Relaxed surfaces of Cu5Ni4Sb9Mg9 (I-4m2)

Miller indices refer to the conventional cell with roughly a = 12.9 Å, c = 6.1 Å. A slab's termination, or an adsorbate's site, needn't be the most stable one. Unless it was free, the lattice is the bulk crystal's, which may come from another functional.

A (100) slab with H added as an adsorbate (Cu10HMg18Ni8Sb18), relaxed in r2SCAN with the first 36 atoms held:
55
Lattice="6.1008 0 0 0 12.9698 0 0 0 25.2158" pbc="T T F"
Sb 1.469 0 5.769
Sb 1.553 4.407 5.948
Sb 1.553 8.563 5.948
Mg 4.549 0 5.957
Cu 2.89 2.169 6.033
Mg 4.593 4.406 6.013
Mg 4.593 8.564 6.013
Cu 2.89 10.8 6.033
Ni 2.961 6.485 6.209
Sb 4.622 2.219 8.037
Sb 4.622 10.751 8.037
Cu 0.046 0 8.092
Mg 1.495 2.198 8.133
Ni 0.018 4.322 8.139
Sb 4.587 6.485 8.141
Ni 0.018 8.647 8.139
Mg 1.495 10.772 8.133
Mg 1.493 6.485 8.202
Cu 3.086 2.163 10.25
Cu 3.086 10.806 10.25
Sb 1.533 0 10.309
Mg 4.634 0 10.287
Mg 4.607 4.349 10.259
Sb 1.554 4.364 10.274
Ni 3.099 6.485 10.293
Sb 1.554 8.606 10.274
Mg 4.607 8.621 10.259
Ni 0.048 0 12.423
Sb 4.604 2.121 12.442
Mg 1.584 6.485 12.429
Sb 4.584 6.485 12.407
Sb 4.604 10.849 12.442
Mg 1.556 2.136 12.457
Cu 0.036 4.321 12.466
Cu 0.036 8.648 12.466
Mg 1.556 10.834 12.457
Sb 1.571 0 14.507
Mg 4.614 0.001 14.576
Ni 3.071 2.129 14.574
Mg 4.541 4.281 14.591
Cu 3.096 6.485 14.618
Mg 4.542 8.689 14.592
Ni 3.071 10.842 14.574
Sb 1.579 4.247 14.689
Sb 1.579 8.724 14.689
Ni 0.065 0.001 16.65
Sb 4.618 2.057 16.732
Cu 5.96 4.298 16.678
Mg 1.506 6.485 16.744
Cu 5.961 8.673 16.68
Sb 4.618 10.914 16.732
Mg 1.642 1.979 16.794
Mg 1.643 10.993 16.794
Sb 4.537 6.486 16.934
H 1.343 0.001 17.545

A (100) slab with H added as an adsorbate (Cu10HMg18Ni8Sb18), relaxed in r2SCAN with the first 36 atoms held:
55
Lattice="6.1008 0 0 0 12.9698 0 0 0 25.2158" pbc="T T F"
Sb 1.469 0 5.769
Sb 1.553 4.407 5.948
Sb 1.553 8.563 5.948
Mg 4.549 0 5.957
Cu 2.89 2.169 6.033
Mg 4.593 4.406 6.013
Mg 4.593 8.564 6.013
Cu 2.89 10.8 6.033
Ni 2.961 6.485 6.209
Sb 4.622 2.219 8.037
Sb 4.622 10.751 8.037
Cu 0.046 0 8.092
Mg 1.495 2.198 8.133
Ni 0.018 4.322 8.139
Sb 4.587 6.485 8.141
Ni 0.018 8.647 8.139
Mg 1.495 10.772 8.133
Mg 1.493 6.485 8.202
Cu 3.086 2.163 10.25
Cu 3.086 10.806 10.25
Sb 1.533 0 10.309
Mg 4.634 0 10.287
Mg 4.607 4.349 10.259
Sb 1.554 4.364 10.274
Ni 3.099 6.485 10.293
Sb 1.554 8.606 10.274
Mg 4.607 8.621 10.259
Ni 0.048 0 12.423
Sb 4.604 2.121 12.442
Mg 1.584 6.485 12.429
Sb 4.584 6.485 12.407
Sb 4.604 10.849 12.442
Mg 1.556 2.136 12.457
Cu 0.036 4.321 12.466
Cu 0.036 8.648 12.466
Mg 1.556 10.834 12.457
Mg 4.556 12.967 14.518
Ni 3.09 2.168 14.578
Mg 4.556 4.313 14.599
Cu 3.088 6.511 14.648
Sb 1.593 8.708 14.555
Ni 3.086 10.785 14.593
Sb 1.553 12.951 14.586
Sb 1.592 4.288 14.683
Mg 4.636 8.67 14.708
Ni 6.046 12.955 16.509
Mg 1.566 2.094 16.685
Sb 4.641 2.076 16.749
Cu 5.995 4.354 16.677
Sb 4.603 10.906 16.734
Mg 1.587 10.715 16.796
Sb 4.56 6.495 16.923
Mg 1.604 6.712 16.898
Cu 6.045 8.686 16.902
H 1.3 8.745 17.749
